Relaxed point defects in Ca2HfY2Si3O13 (P-1)

Each is one defect in a periodic cell, named by the atoms that it adds and removes. Nearby atoms may have rearranged, and its site needn't be the most stable one. Unless it was free, the lattice is the bulk crystal's, which may come from another functional.

One O vacancy (Ca12Hf6O77Si18Y12, charge +2), loosely relaxed in r2SCAN+rVV10:
125
Lattice="-4.6835 6.5733 -7.9441 -4.4098 6.9008 7.9448 9.2774 6.7374 0.0008" pbc="T T T"
O -2.874 9.305 -6.23
O 1.745 11.868 -5.828
Ca 0.318 10.009 -5.251
O 4.138 13.009 -5.314
O 3.861 10.447 -5.221
Ca -0.026 13.365 -5.226
Ca -0.034 6.67 -5.128
Si 3.074 11.842 -4.884
O 1.831 8.203 -4.676
Si -2.788 9.162 -4.618
O 1.933 14.934 -4.639
O -4.123 8.44 -4.124
O -1.394 8.531 -4.132
O -2.906 10.797 -4.026
O -3.261 4.821 -3.838
O -0.552 4.935 -3.754
O -0.4 11.641 -3.771
O 2.88 11.892 -3.273
Si 1.641 8.243 -3.057
Si -1.78 11.5 -2.999
Si 1.662 14.967 -3.036
Si -1.929 4.918 -2.94
Ca -4.476 6.701 -2.71
O 0.612 7.029 -2.709
O 0.81 9.585 -2.7
Ca 4.467 10.043 -2.704
O 0.645 13.757 -2.654
O 0.836 16.327 -2.707
Ca -4.93 10.027 -2.515
O -2.239 12.888 -2.288
O 2.96 8.189 -2.111
O 2.974 14.947 -2.051
O -2.066 6.238 -1.967
Y 0.96 4.941 -1.93
Y 1.076 11.666 -1.874
Y -1.09 15.038 -1.861
Y 1.049 18.412 -1.888
Y -1.06 8.295 -1.782
Y 8.11 8.33 -1.841
O -1.838 3.808 -1.747
O -1.664 10.54 -1.699
O -3.503 8.548 -1.498
O 5.698 8.504 -1.495
O -3.541 15.254 -1.5
O 4.95 5.143 -0.845
O -4.261 11.892 -0.793
O 5.021 11.874 -0.849
O 2.71 3.703 -0.711
O 2.809 10.393 -0.685
O -6.502 10.511 -0.603
O 2.451 6.201 -0.411
O 2.523 12.919 -0.42
O -6.732 13.083 -0.326
O 0.325 1.636 -0.111
Si 3.532 5.001 -0.085
O 0.392 8.356 -0.063
Si 3.6 11.714 -0.076
O 0.406 15.131 -0.089
Hf -2.233 5.108 -0.033
O -0.248 5.122 0.024
Hf 2.367 8.367 0.039
Si -5.688 11.833 -0.016
Hf -2.175 11.828 -0.027
Si -3.391 8.5 0.099
Si 5.837 8.485 0.1
O -0.215 11.898 0.05
Hf 2.364 15.055 0.057
Si -3.397 15.196 0.089
O -0.132 18.499 0.076
O -2.333 7.283 0.45
O 6.904 7.275 0.449
O -2.298 13.984 0.356
O -2.597 9.828 0.687
O 6.623 9.817 0.694
O -2.612 16.518 0.705
O -4.833 8.379 0.842
O 4.406 8.332 0.863
O -4.837 15.013 0.861
O 3.619 4.891 1.51
O 3.737 11.679 1.514
O -5.618 11.852 1.594
Y 1.188 5.207 1.673
O 1.942 9.649 1.733
Y 1.277 11.866 1.824
O 2.01 16.354 1.761
Y 1.284 18.445 1.816
Y -0.853 1.809 1.88
Y -0.822 8.549 1.891
Y -0.787 15.255 1.864
O 2.2 7.216 1.998
O 2.237 13.943 1.965
O -2.773 5.288 2.143
O -2.775 12.01 2.115
O -0.59 3.919 2.637
Ca -4.315 10.183 2.69
Ca 4.991 10.168 2.732
O -0.595 10.628 2.695
O -0.435 13.188 2.651
Ca 4.714 13.512 2.696
O -0.398 6.443 2.755
Si 2.065 8.557 2.944
Si -1.435 11.976 3.049
Si 2.108 15.244 2.959
Si -1.443 5.228 3.076
O -2.672 8.396 3.216
O 0.697 8.564 3.769
O 3.419 8.684 3.802
O 0.735 15.266 3.77
O 3.462 15.368 3.813
O 1.533 11.743 4.125
O 4.251 11.827 4.185
O -1.659 5.227 4.694
O -1.635 12.004 4.662
Si -2.881 8.419 4.82
Si 2.879 11.808 5.004
O -3.841 7.184 5.238
O -3.711 9.756 5.213
Ca 0.004 10.247 5.185
Ca 0.294 13.591 5.242
Ca 0.169 6.91 5.253
O -1.538 8.424 5.753
O 2.776 13.116 6.002
O 2.952 10.682 6.191
Hf -2.13 8.643 7.82
Hf 2.587 12.017 7.907

One O vacancy (Ca12Hf6O77Si18Y12, charge +1, atomic moments summing to 0.5 μB), loosely relaxed in r2SCAN+rVV10:
125
Lattice="-4.6835 6.5733 -7.9441 -4.4098 6.9008 7.9448 9.2774 6.7374 0.0008" pbc="T T T"
Hf -2.447 8.207 -7.926
O -2.901 9.46 -6.223
Y -5.509 8.363 -6.062
O 1.737 11.856 -5.822
Ca 0.312 10.003 -5.258
O 4.09 13.022 -5.25
Ca -0.13 6.675 -5.176
O 3.872 10.457 -5.22
Ca -0.031 13.361 -5.229
Si 3.058 11.823 -4.866
O 1.832 8.199 -4.684
O 1.917 14.932 -4.653
Si -2.793 9.182 -4.633
O -4.118 8.45 -4.127
O -1.389 8.587 -4.134
O -2.931 10.818 -3.991
O -3.272 4.805 -3.822
O -0.563 4.934 -3.765
O -0.405 11.635 -3.772
O 2.853 11.853 -3.255
Si 1.636 8.226 -3.067
Si -1.782 11.501 -2.99
Si 1.66 14.953 -3.047
Si -1.932 4.918 -2.94
Ca -4.475 6.697 -2.733
O 0.603 7.019 -2.708
O 0.812 9.571 -2.698
Ca 4.454 10.04 -2.709
O 0.64 13.746 -2.662
O 0.845 16.319 -2.712
Ca -4.932 10.013 -2.553
O -2.228 12.896 -2.281
O 2.956 8.176 -2.116
O 2.978 14.912 -2.076
O -2.075 6.242 -1.974
Y 0.967 4.923 -1.918
Y 8.108 8.335 -1.855
Y 1.056 11.651 -1.862
Y -1.082 15.036 -1.861
Y 1.059 18.407 -1.88
Y -1.059 8.298 -1.79
O -1.83 3.813 -1.742
O -1.633 10.548 -1.685
O 5.695 8.508 -1.493
O -3.501 8.554 -1.5
O -3.51 15.264 -1.507
O 4.95 5.128 -0.847
O -4.228 11.835 -0.84
O 5.014 11.879 -0.848
O 2.707 3.675 -0.675
O 2.811 10.386 -0.68
O -6.458 10.423 -0.649
O 2.453 6.193 -0.407
O 2.51 12.912 -0.415
O -6.706 12.968 -0.446
O 0.282 1.656 -0.122
Si 3.529 4.978 -0.081
O 0.389 8.357 -0.063
Si 3.592 11.714 -0.075
Si -5.66 11.755 -0.065
O 0.409 15.133 -0.098
Hf -2.235 5.114 -0.033
O -0.255 5.136 0.024
Hf 2.361 8.362 0.038
Hf -2.169 11.834 -0.018
Hf 2.365 15.068 0.05
Si -3.389 8.501 0.097
Si 5.832 8.49 0.102
O -0.212 11.897 0.071
Si -3.364 15.21 0.084
O -0.127 18.537 0.089
O -2.273 13.987 0.341
O -2.326 7.288 0.444
O 6.889 7.275 0.457
O -2.596 9.826 0.696
O 6.615 9.822 0.692
O -2.567 16.526 0.697
O -4.827 8.364 0.843
O 4.399 8.34 0.864
O -4.785 15.046 0.869
O 3.644 4.92 1.515
O 3.732 11.684 1.516
O -5.552 11.777 1.536
Y 1.188 5.205 1.674
O 1.927 9.655 1.734
O 1.995 16.396 1.745
Y 1.277 11.879 1.831
Y 1.326 18.595 1.824
Y -0.823 8.555 1.899
Y -0.769 15.276 1.863
O 2.197 7.226 1.998
O 2.232 13.97 1.96
O -2.785 5.298 2.135
O -2.772 12.029 2.113
O -0.617 3.916 2.635
Ca -4.282 10.18 2.705
Ca 4.992 10.17 2.733
O -0.603 10.638 2.702
O -0.428 13.2 2.664
Ca 4.711 13.524 2.707
O -0.404 6.443 2.751
Si 2.057 8.566 2.946
Si 2.107 15.286 2.941
Si -1.454 5.232 3.068
Si -1.436 11.991 3.053
O -2.651 8.379 3.24
O 0.691 8.563 3.776
O 3.413 8.694 3.801
O 0.744 15.278 3.77
O 3.461 15.392 3.799
O 1.531 11.727 4.135
O 4.25 11.829 4.184
O -1.673 5.222 4.683
O -1.637 12.011 4.668
Si -2.866 8.409 4.851
Si 2.881 11.807 5.007
O -3.856 7.184 5.243
O -3.706 9.758 5.193
Ca -0.031 10.232 5.215
Ca 0.3 13.588 5.239
Ca 0.156 6.907 5.274
O -1.541 8.396 5.795
O 2.766 13.121 5.997
O 2.98 10.693 6.201
Hf 2.595 12.024 7.914

One Ca vacancy (Ca11Hf6O78Si18Y12, charge -1, atomic moments summing to 0.9 μB), loosely relaxed in r2SCAN+rVV10:
125
Lattice="-4.6835 6.5733 -7.9441 -4.4098 6.9008 7.9448 9.2774 6.7374 0.0008" pbc="T T T"
O -2.772 9.484 -6.19
O -2.572 7.049 -6.026
O 1.695 11.811 -5.866
O 3.996 12.989 -5.38
O 3.892 10.46 -5.259
Ca -0.023 13.369 -5.255
Ca -0.074 6.629 -5.237
Ca 0.176 10.012 -5.216
Si -2.72 8.334 -5.02
Si 3.014 11.785 -4.896
O 1.819 8.257 -4.7
O 1.874 14.944 -4.667
O -4.139 8.35 -4.281
O -1.383 8.449 -4.135
O -3.181 4.716 -3.867
O -0.526 4.959 -3.76
O -3.233 11.504 -3.761
O -0.535 11.694 -3.79
O 2.694 11.716 -3.33
Si 1.623 8.279 -3.085
Si 1.667 14.972 -3.05
Si -1.908 4.941 -2.935
Si -1.873 11.668 -2.917
O 0.797 16.332 -2.761
O 0.651 7.038 -2.703
O 0.735 9.595 -2.738
Ca -4.809 9.898 -2.722
Ca 4.494 10.185 -2.702
Ca -4.483 13.392 -2.676
O 0.65 13.761 -2.676
O 2.949 8.277 -2.144
O 2.932 15 -2.053
O -2.015 12.992 -1.952
Y 0.93 4.956 -1.872
O -1.934 6.214 -1.898
Y -1.094 8.329 -1.857
Y 8.122 8.361 -1.853
Y 1.01 11.674 -1.872
Y -1.044 15.089 -1.851
Y 1.097 18.402 -1.887
O -1.776 3.812 -1.743
O -1.662 10.589 -1.705
O 5.688 8.543 -1.51
O -3.39 8.646 -1.505
O -3.47 15.246 -1.493
O 4.955 5.098 -0.862
O 5.057 11.729 -0.758
O -4.181 11.83 -0.829
O 2.698 3.677 -0.678
O -6.472 10.437 -0.664
O 2.737 10.419 -0.664
O 2.511 6.239 -0.497
O -6.623 12.977 -0.494
O 2.518 12.931 -0.426
O 0.31 1.657 -0.09
Si 3.516 4.992 -0.108
O 0.363 8.384 -0.091
Si -5.625 11.726 -0.091
Si 3.59 11.724 -0.087
O 0.415 15.128 -0.098
Hf -2.217 5.123 -0.049
Hf 2.33 8.378 0.01
Hf -2.15 11.86 0
Hf -6.817 15.099 0.015
Hf 2.401 15.073 0.001
O -0.215 5.061 0.13
Si -3.377 8.512 0.084
Si 5.809 8.512 0.083
O -0.189 11.852 0.128
Si -3.335 15.233 0.101
O -0.117 18.569 0.071
O -2.373 7.266 0.479
O 6.817 7.257 0.453
O -2.315 13.995 0.483
O -2.575 9.816 0.729
O 6.656 9.791 0.687
O -2.499 16.54 0.659
O -4.828 8.383 0.808
O 4.378 8.396 0.851
O -4.765 15.129 0.867
O 3.638 4.97 1.487
O -5.498 11.709 1.505
O 3.68 11.693 1.521
O 1.903 9.647 1.746
O 1.996 16.383 1.727
Y 1.294 11.878 1.842
Y -0.942 1.789 1.865
Y 1.223 5.115 1.864
O 2.169 7.224 1.942
Y -0.832 8.538 1.885
Y -7.915 11.841 1.872
Y -0.76 15.276 1.878
O 2.242 13.968 1.973
O -2.821 5.246 2.142
O -2.748 11.997 2.156
O -0.649 3.87 2.714
O -0.49 6.439 2.693
Ca -4.263 10.181 2.729
Ca 4.945 10.175 2.729
O -0.428 13.191 2.703
Ca 4.709 13.531 2.66
O -0.586 10.612 2.753
Si 2.039 8.531 2.93
Si 2.111 15.295 2.937
Si -1.49 5.219 3.075
Si -1.419 11.967 3.097
O -2.656 8.373 3.256
O 0.688 8.509 3.782
O 3.394 8.645 3.788
O 0.748 15.3 3.774
O 3.473 15.392 3.794
O 1.529 11.74 4.142
O 4.245 11.872 4.175
O -1.688 5.23 4.686
O -1.626 11.995 4.707
Si -2.853 8.414 4.869
Si 2.88 11.854 5.005
O -3.691 9.764 5.21
Ca -0.008 10.21 5.223
O -3.843 7.196 5.282
Ca 0.261 13.626 5.253
O -1.517 8.402 5.799
O 2.75 13.161 5.992
O 2.984 10.73 6.187
Hf 2.588 12.023 7.909

One Y vacancy (Ca12Hf6O78Si18Y11, charge -3), loosely relaxed in r2SCAN+rVV10:
125
Lattice="-4.6835 6.5733 -7.9441 -4.4098 6.9008 7.9448 9.2774 6.7374 0.0008" pbc="T T T"
O -2.947 9.488 -6.265
O -2.628 7.087 -6.043
O 1.726 11.871 -5.808
O 4.062 13.036 -5.308
Ca 0.282 10.019 -5.152
O 3.853 10.466 -5.196
Ca -0.051 13.353 -5.223
Ca -0.076 6.671 -5.136
Si -2.654 8.412 -5.043
Si 3.055 11.847 -4.86
O 1.874 8.19 -4.704
O 1.888 14.954 -4.715
O -1.237 8.554 -4.369
O -3.995 8.37 -4.164
O -3.298 4.784 -3.806
O -0.612 4.926 -3.765
O -3.226 11.6 -3.823
O -0.526 11.695 -3.747
O 2.874 11.933 -3.252
Si 1.589 8.253 -3.071
Si 1.67 14.994 -3.105
Si -1.962 4.918 -2.907
O 1.002 9.733 -2.88
Si -1.89 11.665 -2.918
O 0.699 6.96 -2.79
O 0.83 16.353 -2.776
Ca -4.688 10.042 -2.713
Ca 4.384 10.04 -2.715
O 0.671 13.777 -2.702
Ca -4.443 6.716 -2.65
O 2.976 14.988 -2.155
O 2.932 8.194 -2.099
O -2.016 13.028 -1.987
Y 0.927 5.008 -1.892
O -2.148 6.171 -1.889
Y 8.11 8.342 -1.852
Y 1.008 11.649 -1.899
Y 1.08 18.408 -1.889
O -1.806 3.766 -1.754
Y -1.021 15.077 -1.82
O -1.866 10.605 -1.706
O 5.657 8.508 -1.482
O -3.444 15.283 -1.521
O -3.805 8.494 -1.422
O 4.997 11.746 -0.876
O 4.966 5.103 -0.837
O -4.224 11.904 -0.836
O 2.745 3.63 -0.698
O -6.456 10.424 -0.671
O 2.721 10.427 -0.652
O -6.707 12.95 -0.48
O 2.583 12.979 -0.488
O 2.496 6.165 -0.433
O 0.284 1.62 -0.143
Si 3.534 4.935 -0.08
Hf -2.209 5.151 -0.064
Si -5.652 11.747 -0.088
Si 3.578 11.725 -0.107
Hf -2.142 11.812 -0.072
O 0.465 15.155 -0.104
Hf 7.019 5.126 -0.017
Hf 2.363 8.343 0.035
Hf -6.839 15.087 0.013
Hf 2.44 15.111 0.004
O -0.242 5.048 0.104
O 0.49 8.325 0.091
Si -3.426 8.491 0.095
Si 5.852 8.497 0.108
O -0.163 11.859 0.081
Si -3.334 15.229 0.079
O -0.111 18.542 0.091
O 6.898 7.265 0.44
O -2.258 14.027 0.429
O -2.543 7.196 0.591
O -2.611 9.801 0.696
O 6.678 9.806 0.668
O -2.541 16.556 0.679
O -4.778 15.046 0.785
O 4.445 8.37 0.908
O -4.856 8.454 0.955
O 3.656 4.897 1.513
O -5.533 11.723 1.505
O 3.729 11.75 1.483
Y 1.218 5.152 1.833
Y -0.887 8.509 1.783
O 2.088 9.69 1.809
Y 1.288 11.848 1.836
O 1.975 16.397 1.758
Y -0.83 1.827 1.866
Y -7.931 11.871 1.855
O 2.203 13.964 1.938
Y -0.77 15.273 1.886
O 2.266 7.206 2.013
O -2.763 11.992 2.143
O -2.839 5.185 2.202
O -0.521 6.434 2.655
Ca -4.499 6.802 2.651
Ca -4.284 10.182 2.702
Ca 4.897 10.161 2.701
O -0.577 10.603 2.666
O -0.421 13.168 2.683
O -0.635 3.871 2.771
Si 2.102 15.269 2.93
Si 2.072 8.538 2.952
Si -1.493 5.207 3.099
Si -1.422 11.943 3.058
O -2.666 8.398 3.262
O 0.674 8.521 3.727
O 0.746 15.259 3.783
O 3.453 15.365 3.798
O 3.394 8.645 3.866
O 1.516 11.711 4.156
O 4.221 11.869 4.156
O -1.669 5.272 4.716
O -1.598 11.927 4.677
Si -2.866 8.421 4.867
Si 2.874 11.835 5.01
Ca 0.231 6.858 5.239
O -3.697 9.769 5.224
Ca -0.036 10.184 5.198
O -3.854 7.19 5.257
Ca 0.241 13.579 5.258
O -1.526 8.371 5.791
O 2.739 13.145 5.992
O 3.027 10.73 6.204

One Y vacancy (Ca12Hf6O78Si18Y11, charge -2, atomic moments summing to 0.9 μB), loosely relaxed in r2SCAN+rVV10:
125
Lattice="-4.6835 6.5733 -7.9441 -4.4098 6.9008 7.9448 9.2774 6.7374 0.0008" pbc="T T T"
O -2.944 9.472 -6.258
O -2.604 7.076 -6.033
O 1.724 11.879 -5.8
O 4.072 13.029 -5.32
Ca -0.121 6.668 -5.237
Ca 0.29 10.007 -5.156
O 3.827 10.454 -5.167
Ca -0.053 13.348 -5.215
Si -2.646 8.403 -5.03
Si 3.053 11.858 -4.851
O 1.826 8.055 -4.661
O 1.906 14.945 -4.711
O -1.223 8.541 -4.365
O -3.991 8.367 -4.159
O -3.252 4.773 -3.811
O -3.235 11.602 -3.821
O -0.556 5.007 -3.739
O -0.53 11.676 -3.747
O 2.892 11.974 -3.241
Si 1.676 14.977 -3.103
Si 1.599 8.259 -3.043
Si -1.928 4.946 -2.902
O 1.084 9.768 -2.922
Si -1.896 11.659 -2.919
O 0.84 16.34 -2.782
Ca -4.694 10.042 -2.708
Ca 4.399 10.057 -2.736
O 0.643 13.774 -2.739
Ca -4.429 6.717 -2.636
O 0.655 7.078 -2.496
O 2.982 8.191 -2.124
O 2.964 14.946 -2.13
O -2.015 13.031 -1.999
Y 0.93 4.986 -1.867
O -2.161 6.188 -1.88
Y 8.111 8.351 -1.864
Y 1.025 11.669 -1.909
Y -1.026 15.083 -1.853
Y 1.078 18.4 -1.888
O -1.743 3.797 -1.746
O -1.897 10.601 -1.705
O 5.679 8.535 -1.489
O -3.435 15.307 -1.539
O -3.81 8.501 -1.416
O 4.972 5.072 -0.849
O 5.008 11.782 -0.81
O -4.234 11.914 -0.831
O 2.715 3.643 -0.699
O -6.453 10.407 -0.678
O 2.788 10.373 -0.695
O -6.726 12.931 -0.463
O 2.547 6.183 -0.448
O 2.552 12.925 -0.441
O 0.281 1.624 -0.143
Si 3.546 4.921 -0.081
Hf -2.196 5.176 -0.06
Si -5.66 11.73 -0.088
Si 3.574 11.683 -0.078
Hf -2.152 11.818 -0.074
O 0.452 15.125 -0.108
Hf 7.014 5.129 -0.013
Hf 2.508 8.3 -0.035
O 0.509 8.365 0.035
Hf -6.843 15.076 0.017
Hf 2.435 15.094 0.011
O -0.219 5.087 0.12
Si -3.425 8.499 0.098
Si 5.869 8.515 0.1
O -0.171 11.822 0.069
Si -3.333 15.238 0.06
O -0.118 18.537 0.098
O 6.891 7.27 0.438
O -2.267 14.032 0.418
O -2.491 7.231 0.58
O -2.618 9.811 0.711
O 6.681 9.818 0.682
O -2.546 16.554 0.696
O -4.781 15.052 0.759
O 4.441 8.377 0.883
O -4.851 8.432 0.961
O 3.661 4.887 1.511
O 3.664 11.638 1.523
O -5.542 11.698 1.509
O 1.875 9.595 1.652
O 1.944 16.383 1.74
Y -0.941 8.53 1.846
Y 1.26 11.868 1.823
Y -0.818 1.829 1.876
Y 1.222 5.122 1.858
Y -7.932 11.865 1.858
Y -0.791 15.267 1.885
O 2.271 7.187 1.982
O 2.226 13.955 1.959
O -2.777 12.007 2.126
O -2.837 5.223 2.187
O -0.513 6.447 2.65
Ca -4.273 10.191 2.721
Ca 4.985 10.176 2.735
O -0.613 10.614 2.709
O -0.421 13.169 2.659
Ca 4.74 13.533 2.66
O -0.648 3.88 2.771
Si 2.03 8.523 2.899
Si 2.098 15.276 2.929
Si -1.493 5.228 3.095
Si -1.45 11.974 3.058
O -2.668 8.38 3.269
O 0.658 8.515 3.714
O 3.362 8.739 3.778
O 0.738 15.254 3.775
O 3.448 15.396 3.795
O 1.527 11.685 4.143
O 4.236 11.867 4.167
O -1.676 5.287 4.71
O -1.632 11.993 4.676
Si -2.867 8.41 4.876
Si 2.88 11.825 5.007
Ca 0.232 6.859 5.246
O -3.687 9.771 5.208
Ca -0.055 10.192 5.184
Ca 0.275 13.572 5.246
O -3.865 7.19 5.264
O -1.53 8.365 5.803
O 2.726 13.144 5.981
O 3.048 10.735 6.212

One Hf vacancy (Ca12Hf5O78Si18Y12, charge -4), loosely relaxed in r2SCAN+rVV10:
125
Lattice="-4.6835 6.5733 -7.9441 -4.4098 6.9008 7.9448 9.2774 6.7374 0.0008" pbc="T T T"
O -2.832 9.566 -6.043
O 1.704 11.702 -5.744
O -2.484 6.891 -5.592
Ca -0.186 6.614 -5.255
Ca 0.081 9.96 -5.277
O 4.002 12.99 -5.251
O 3.926 10.425 -5.16
Si -2.689 8.374 -4.993
Si 3.05 11.745 -4.842
O 1.894 8.226 -4.671
O 1.794 14.965 -4.697
O -4.087 8.366 -4.154
O -1.371 8.578 -4.042
O -3.259 4.738 -3.789
O -3.245 11.576 -3.767
O -0.529 11.707 -3.813
O -0.537 4.937 -3.734
O 2.856 11.803 -3.226
Si 1.633 8.263 -3.08
Si 1.638 14.972 -3.085
Si -1.915 4.928 -2.933
Si -1.87 11.676 -2.949
Ca -4.49 6.667 -2.77
O 0.787 9.61 -2.724
Ca -4.782 10.009 -2.745
Ca 4.487 10.032 -2.728
Ca -4.45 13.437 -2.657
O 0.645 13.76 -2.666
O 0.848 16.34 -2.687
O 0.64 7.055 -2.633
O 3 14.865 -2.211
O 2.968 8.283 -2.145
O -2.071 6.253 -1.974
O -1.979 12.989 -1.965
Y -1.12 1.645 -1.884
Y 1.006 4.903 -1.862
Y 1.003 11.672 -1.901
Y 1.036 18.462 -1.854
Y -1.089 8.349 -1.834
Y -1.063 15.097 -1.815
O -1.797 3.845 -1.712
O -1.716 10.58 -1.744
O -3.509 8.518 -1.505
O 5.713 8.513 -1.468
O -3.484 15.24 -1.428
O 2.71 3.871 -0.878
O 4.984 5.145 -0.885
O 5.007 11.852 -0.873
O -4.185 11.899 -0.806
O -6.141 10.148 -0.713
O 2.743 10.425 -0.683
O 2.554 6.356 -0.496
O 2.531 12.935 -0.478
O -6.854 12.548 -0.367
Si 3.519 5.053 -0.163
Si -5.609 11.57 -0.069
Si 3.58 11.722 -0.113
O 0.461 15.099 -0.144
O -0.266 1.663 -0.048
Hf -2.2 5.112 -0.021
Hf 6.959 5.116 0.009
Hf 2.315 8.387 0.019
O 0.337 8.462 -0.039
Hf -2.138 11.885 -0.038
Hf 2.434 15.051 -0.021
O -0.244 5.155 0.099
Si -3.385 8.476 0.09
Si 5.767 8.507 0.131
O -0.157 11.804 0.085
O -0.191 18.513 0.106
Si -3.284 15.218 0.163
O -2.313 7.268 0.434
O -2.151 14.016 0.399
O -2.372 16.537 0.623
O 6.525 7.153 0.651
O -2.608 9.812 0.672
O 6.53 9.843 0.727
O -4.809 8.251 0.832
O 4.296 8.496 0.844
O -4.533 15.126 1.122
O 3.665 5.009 1.43
O -5.454 11.563 1.525
O 3.715 11.713 1.478
O 1.903 16.382 1.666
O 1.961 9.683 1.77
Y 1.291 11.866 1.842
Y -7.901 11.966 1.774
Y -0.713 15.316 1.849
Y -0.887 1.806 1.891
Y 1.231 5.044 1.861
O 2.164 7.237 1.941
Y -0.841 8.529 1.946
O 2.243 13.968 1.931
O -2.827 5.295 2.147
O -2.739 12.04 2.083
Ca 4.715 6.782 2.585
O -0.393 13.2 2.606
O -0.687 3.901 2.736
O -0.497 6.46 2.729
Ca 4.946 10.186 2.703
O -0.62 10.631 2.735
Ca 4.695 13.541 2.701
Ca -4.19 10.189 2.755
Si 2.089 8.541 2.933
Si 2.124 15.311 2.878
Si -1.419 12.02 3.037
Si -1.505 5.248 3.103
O -2.787 8.345 3.131
O 3.495 15.453 3.688
O 0.757 8.557 3.792
O 3.451 8.637 3.786
O 0.807 15.248 3.782
O 1.495 11.796 4.145
O 4.195 11.85 4.149
O -1.645 12.117 4.63
O -1.728 5.226 4.71
Si -2.822 8.39 4.79
Si 2.849 11.859 5.013
O -3.641 9.757 5.141
O -3.837 7.191 5.217
Ca -0.084 10.189 5.331
Ca 0.264 13.608 5.263
O -1.37 8.345 5.379
O 2.783 13.159 6.019
O 2.952 10.718 6.161

One Hf vacancy (Ca12Hf5O78Si18Y12, charge -3, atomic moments summing to 0.8 μB), loosely relaxed in r2SCAN+rVV10:
125
Lattice="-4.6835 6.5733 -7.9441 -4.4098 6.9008 7.9448 9.2774 6.7374 0.0008" pbc="T T T"
O -3.171 9.404 -6.187
Y -5.537 8.432 -5.958
O 1.711 11.83 -5.814
O -2.464 6.871 -5.503
Ca -0.175 6.622 -5.251
Ca 0.209 9.973 -5.263
O 3.884 10.456 -5.192
O 4.038 13.026 -5.241
Si -2.733 8.382 -5.012
Si 3.046 11.801 -4.873
O 1.919 8.231 -4.665
O 1.822 14.939 -4.7
O -4.095 8.374 -4.101
O -1.421 8.753 -4.117
O -3.262 4.7 -3.776
O -3.226 11.54 -3.782
O -0.503 11.688 -3.787
O -0.531 4.916 -3.742
O 2.821 11.828 -3.26
Si 1.638 8.247 -3.077
Si 1.645 14.963 -3.084
Si -1.91 4.912 -2.937
Si -1.861 11.656 -2.948
Ca -4.479 6.657 -2.75
O 0.608 7.05 -2.686
O 0.801 9.601 -2.728
Ca -4.784 10.027 -2.708
Ca 4.428 10.036 -2.746
Ca -4.446 13.445 -2.652
O 0.636 13.76 -2.679
O 0.865 16.343 -2.714
O 2.998 14.858 -2.195
O 2.957 8.228 -2.121
O -2.059 6.25 -1.988
Y 8.078 8.369 -1.988
O -1.992 12.984 -1.98
Y 1.007 4.905 -1.866
Y -1.1 8.367 -1.878
Y 1.007 11.671 -1.892
Y 1.05 18.453 -1.852
Y -1.06 15.088 -1.815
O -1.769 3.837 -1.707
O -1.711 10.58 -1.726
O -3.501 8.519 -1.499
O 5.711 8.55 -1.494
O -3.478 15.265 -1.43
O 2.742 3.863 -0.9
O 5.02 11.858 -0.869
O 4.982 5.248 -0.774
O -4.187 11.9 -0.81
O -6.159 10.159 -0.707
O 2.784 10.399 -0.693
O 2.531 12.916 -0.473
O 2.493 6.317 -0.436
O -6.853 12.563 -0.353
O 0.468 15.105 -0.153
O -0.161 1.468 -0.055
Si 3.499 5.036 -0.118
O 0.352 8.442 -0.065
Si -5.61 11.579 -0.065
Si 3.592 11.71 -0.112
Hf -2.199 5.133 -0.019
Hf 6.999 5.133 -0.02
Hf 2.323 8.364 0.04
Hf -2.143 11.895 -0.037
Hf 2.44 15.046 -0.023
O -0.244 5.103 0.113
Si -3.381 8.483 0.095
Si 5.843 8.527 0.106
O -0.162 11.817 0.084
O -0.159 18.518 0.103
Si -3.295 15.241 0.165
O -2.307 7.274 0.435
O -2.15 14.042 0.386
O 6.866 7.295 0.492
O -2.392 16.568 0.641
O -2.612 9.82 0.686
O 6.567 9.877 0.717
O -4.808 8.254 0.835
O 4.395 8.374 0.84
O -4.542 15.144 1.128
O 3.573 4.908 1.485
O -5.454 11.567 1.529
O 3.722 11.698 1.479
O 1.893 16.384 1.665
O 1.981 9.67 1.755
Y 1.291 11.863 1.832
Y -7.885 11.966 1.793
Y -0.712 15.323 1.838
Y 1.199 5.02 1.871
Y -0.855 8.533 1.933
O 2.245 13.965 1.939
O 2.187 7.227 1.968
O -2.739 12.059 2.077
O -2.834 5.312 2.158
O -0.386 13.204 2.612
O -0.489 6.461 2.712
Ca 4.634 6.779 2.662
Ca -4.178 10.19 2.742
Ca 4.964 10.179 2.71
O -0.622 10.635 2.713
Ca 4.691 13.537 2.694
O -0.733 3.912 2.819
Si 2.083 8.546 2.939
Si 2.104 15.313 2.872
Si -1.416 12.024 3.029
Si -1.525 5.287 3.129
O -2.79 8.355 3.157
O 3.474 15.458 3.697
O 0.739 8.564 3.778
O 3.44 8.652 3.799
O 0.789 15.259 3.778
O 1.482 11.745 4.143
O 4.193 11.834 4.136
O -1.652 12.101 4.623
O -1.726 5.294 4.737
Si -2.838 8.375 4.815
Si 2.846 11.834 4.99
O -3.88 7.184 5.22
O -3.68 9.723 5.214
Ca -0.109 10.173 5.313
Ca 0.267 13.594 5.257
O -1.39 8.326 5.415
O 2.75 13.162 5.957
O 2.968 10.729 6.175
